Relaxed surfaces of Cr2Rh5 (C2/c)

Miller indices refer to the conventional cell with roughly a = 11.8 Å, b = 4.7 Å, c = 6.8 Å, beta = 95.1°. A slab's termination, or an adsorbate's site, needn't be the most stable one. Unless it was free, the lattice is the bulk crystal's, which may come from another functional.

A (201) slab (24 Cr and 60 Rh atoms), relaxed in r2SCAN:
84
Lattice="9.2994 0 0 -2.3436 9.4817 0 0 0 25.1673" pbc="T T F"
Cr 3.12 1.401 7.225
Cr 7.769 1.401 7.225
Rh 0.762 2.717 7.243
Rh 5.411 2.717 7.243
Rh 3.105 4.126 7.244
Rh 7.754 4.126 7.244
Rh 0.752 5.391 7.25
Rh 5.401 5.391 7.25
Cr 0.793 8.092 7.216
Cr 5.442 8.092 7.216
Rh -1.48 6.793 7.268
Rh 3.169 6.793 7.268
Rh -1.507 9.467 7.253
Rh 3.143 9.467 7.253
Cr -0.778 5.41 9.297
Cr 3.871 5.41 9.297
Cr -0.801 8.137 9.343
Cr 3.848 8.137 9.343
Rh 1.516 9.458 9.332
Rh 6.166 9.458 9.332
Rh 1.559 1.374 9.382
Rh 6.209 1.374 9.382
Rh 3.898 2.687 9.389
Rh 8.548 2.687 9.389
Rh 1.549 4.088 9.411
Rh 6.198 4.088 9.411
Rh 1.525 6.762 9.371
Rh 6.174 6.762 9.371
Rh 3.132 1.381 11.549
Rh 7.781 1.381 11.549
Cr 0.797 2.71 11.497
Cr 5.447 2.71 11.497
Rh 3.137 4.07 11.511
Rh 7.787 4.07 11.511
Cr 0.784 5.434 11.514
Cr 5.434 5.434 11.514
Rh -1.519 6.747 11.465
Rh 3.13 6.747 11.465
Rh 0.749 8.153 11.507
Rh 5.399 8.153 11.507
Rh -1.568 9.462 11.515
Rh 3.082 9.462 11.515
Rh 1.522 4.038 13.618
Rh 6.172 4.038 13.618
Rh 1.517 1.349 13.656
Rh 6.166 1.349 13.656
Cr 3.857 2.709 13.67
Cr 8.506 2.709 13.67
Rh -0.772 5.439 13.652
Rh 3.878 5.439 13.652
Rh 1.561 6.748 13.66
Rh 6.21 6.748 13.66
Rh -0.82 8.154 13.702
Rh 3.829 8.154 13.702
Cr 1.526 9.467 13.653
Cr 6.176 9.467 13.653
Rh 3.105 1.332 15.756
Rh 7.755 1.332 15.756
Rh 0.755 2.732 15.779
Rh 5.405 2.732 15.779
Rh 3.095 4.046 15.785
Rh 7.744 4.046 15.785
Rh 0.794 5.443 15.835
Rh 5.443 5.443 15.835
Cr -1.538 6.764 15.824
Cr 3.112 6.764 15.824
Rh 0.785 8.139 15.796
Rh 5.435 8.139 15.796
Cr 0.782 0.01 15.87
Cr 5.432 0.01 15.87
Rh 3.902 0.028 17.918
Rh 8.552 0.028 17.918
Rh 1.549 1.293 17.924
Rh 6.199 1.293 17.924
Rh 3.892 2.702 17.924
Rh 8.542 2.702 17.924
Cr 1.534 4.018 17.942
Cr 6.184 4.018 17.942
Rh -0.833 5.434 17.914
Rh 3.817 5.434 17.914
Rh -0.859 8.108 17.899
Rh 3.79 8.108 17.899
Cr 1.517 6.809 17.951
Cr 6.167 6.809 17.951

A (110) slab (16 Cr and 40 Rh atoms, net moment 0.3 μB), relaxed in r2SCAN:
56
Lattice="6.3671 0 0 -0.5469 6.8988 0 0 0 31.3169" pbc="T T F"
Rh 5.185 3.782 7.392
Rh 4.179 1.332 7.634
Rh 0.387 1.715 7.895
Cr 5.257 6.265 8.117
Rh 1.515 6.666 8.422
Cr 0.79 4.213 8.774
Rh 3.316 4.693 8.936
Rh 2.491 2.223 9.385
Cr 5.046 2.615 9.583
Rh 4.218 0.18 10.022
Cr 0.434 0.685 10.212
Rh 5.391 5.097 10.585
Rh 1.626 5.575 10.825
Rh 0.721 3.114 11.193
Rh 3.384 3.626 11.486
Rh 2.461 1.166 11.865
Rh 5.072 1.633 12.098
Cr 3.651 6.057 12.448
Rh -0.152 6.531 12.683
Cr 5.406 4.068 13.063
Rh 1.62 4.566 13.287
Rh 0.77 2.065 13.711
Cr 3.346 2.566 13.919
Rh 2.532 0.095 14.311
Cr 5.101 0.56 14.543
Rh 3.677 4.992 14.909
Rh -0.071 5.449 15.132
Rh 5.371 2.998 15.505
Rh 1.674 3.485 15.812
Rh 0.749 1.034 16.185
Rh 3.367 1.491 16.408
Cr 1.943 5.923 16.774
Rh 4.512 6.388 17.005
Cr 3.698 3.917 17.397
Rh -0.092 4.418 17.606
Rh 5.424 1.917 18.03
Cr 1.638 2.415 18.254
Rh 0.282 6.851 18.634
Cr 3.394 0.426 18.869
Rh 1.972 4.85 19.219
Rh 4.583 5.317 19.452
Rh 3.661 2.857 19.831
Rh -0.044 3.369 20.124
Rh 5.418 0.908 20.491
Rh 1.653 1.386 20.732
Cr 0.243 5.798 21.105
Rh 2.826 6.303 21.295
Cr 1.998 3.868 21.734
Rh 4.553 4.26 21.932
Rh 3.728 1.79 22.381
Cr -0.112 2.27 22.543
Rh 4.982 6.716 22.895
Cr 1.787 0.218 23.2
Rh 0.29 4.768 23.422
Rh 2.865 5.151 23.683
Rh 1.86 2.701 23.925

A (31-2) slab (24 Cr and 60 Rh atoms, net moment 1.5 μB), relaxed in r2SCAN:
84
Lattice="9.0259 0 0 1.6829 8.9735 0 0 0 26.8987" pbc="T T F"
Rh 0.852 0.892 7.331
Rh 4.962 2.206 7.299
Cr 8.991 3.503 7.272
Rh 4.101 4.76 7.32
Rh 8.221 6.026 7.346
Rh 3.316 7.345 7.315
Cr 7.443 8.649 7.297
Rh 3.307 0.247 7.961
Rh 7.426 1.568 7.962
Cr 2.497 2.822 7.97
Rh 6.589 4.119 7.98
Rh 1.661 5.351 7.957
Cr 5.75 6.671 7.983
Rh 9.853 7.974 7.956
Rh 9.433 2.254 9.548
Rh 7.794 7.349 9.548
Cr 2.887 8.66 9.51
Rh 5.321 0.942 9.599
Rh 4.534 3.499 9.566
Cr 8.647 4.813 9.568
Rh 3.745 6.109 9.585
Rh 2.851 1.536 10.312
Cr 6.988 2.845 10.298
Rh 2.061 4.173 10.325
Rh 6.188 5.399 10.346
Rh 1.276 6.723 10.309
Cr 5.366 7.996 10.317
Rh 7.822 0.309 10.354
Cr 0.828 0.97 11.892
Rh 4.96 2.292 11.91
Rh 9.001 3.527 11.85
Cr 4.111 4.806 11.868
Rh 8.22 6.086 11.934
Rh 3.316 7.408 11.88
Rh 7.419 8.632 11.877
Rh 2.481 2.895 12.613
Rh 5.746 6.68 12.647
Cr 9.891 8 12.636
Rh 3.283 0.346 12.683
Rh 7.405 1.578 12.674
Cr 6.593 4.16 12.673
Rh 1.705 5.463 12.688
Cr 5.327 0.984 14.226
Rh 4.515 3.567 14.224
Rh 8.637 4.799 14.216
Rh 2.872 8.655 14.21
Rh 9.439 2.249 14.286
Cr 3.712 6.117 14.263
Rh 7.857 7.438 14.251
Cr 7.809 0.338 15.031
Rh 2.92 1.618 15.048
Rh 6.961 2.852 14.989
Cr 2.066 4.175 15.007
Rh 6.184 5.486 15.021
Rh 1.262 6.709 15.019
Rh 5.383 8.032 14.965
Rh 4.098 4.835 16.545
Rh 0.833 0.971 16.573
Cr 4.932 2.299 16.6
Rh 9.069 3.609 16.587
Cr 8.237 6.122 16.581
Rh 3.302 7.394 16.59
Rh 7.415 8.719 16.553
Cr 3.273 0.331 17.331
Rh 7.386 1.646 17.333
Rh 6.6 4.202 17.299
Rh 9.858 8.009 17.313
Rh 2.487 2.89 17.351
Cr 1.69 5.458 17.389
Rh 5.809 6.768 17.351
Rh 5.331 1.025 18.919
Cr 9.423 2.322 18.929
Rh 4.494 3.576 18.937
Rh 8.614 4.897 18.937
Rh 3.75 6.144 18.942
Cr 7.853 7.447 18.915
Rh 2.916 8.766 18.942
Rh 7.819 0.384 19.578
Cr 2.929 1.641 19.627
Rh 6.959 2.938 19.6
Rh 2.042 4.253 19.568
Cr 6.16 5.469 19.602
Rh 10.287 6.773 19.583
Rh 5.382 8.091 19.553

A (100) slab (16 Cr and 40 Rh atoms), relaxed in r2SCAN with the first 24 atoms held:
56
Lattice="6.9204 0 0 -0.0054 9.2994 0 0 0 25.2438" pbc="T T F"
Rh 2.236 0.829 10.539
Rh 5.69 3.867 10.528
Rh 2.234 5.479 10.539
Rh 5.688 8.517 10.528
Cr 4.635 1.55 11.384
Cr 1.165 3.132 11.389
Cr 4.632 6.2 11.384
Cr 1.163 7.781 11.389
Rh 0.11 0.814 12.177
Rh 3.57 3.857 12.173
Rh 0.108 5.464 12.177
Rh 3.567 8.507 12.173
Rh 2.5 1.567 13.081
Rh 5.945 3.097 13.067
Rh 2.497 6.217 13.081
Rh 5.943 7.747 13.067
Rh 4.924 0.781 13.882
Rh 1.475 3.901 13.896
Rh 4.921 5.431 13.882
Rh 1.473 8.55 13.896
Rh 0.393 1.534 14.786
Rh 3.851 3.141 14.79
Rh 0.39 6.183 14.786
Rh 3.848 7.79 14.79
Rh 6.484 0.83 7.356
Rh 3.029 3.871 7.361
Rh 6.481 5.48 7.356
Rh 3.026 8.521 7.361
Rh 1.976 1.564 8.039
Rh 5.438 3.131 8.032
Rh 1.974 6.214 8.039
Rh 5.435 7.781 8.032
Rh 4.367 0.871 8.882
Rh 0.908 3.83 8.878
Rh 4.365 5.521 8.882
Rh 0.905 8.479 8.878
Cr 6.736 1.566 9.675
Cr 3.27 3.128 9.678
Cr 6.734 6.215 9.675
Cr 3.267 7.777 9.678
Cr 2.793 0.811 15.573
Cr 6.258 3.87 15.56
Cr 2.791 5.46 15.573
Cr 6.255 8.52 15.56
Rh 5.192 1.478 16.444
Rh 5.189 6.128 16.444
Rh 1.724 3.172 16.464
Rh 1.721 7.822 16.464
Cr 0.662 0.828 17.271
Cr 4.118 3.823 17.265
Cr 0.66 5.478 17.271
Cr 4.115 8.473 17.265
Rh 3.062 1.469 17.974
Rh 6.488 3.182 17.969
Rh 3.059 6.119 17.974
Rh 6.486 7.832 17.969
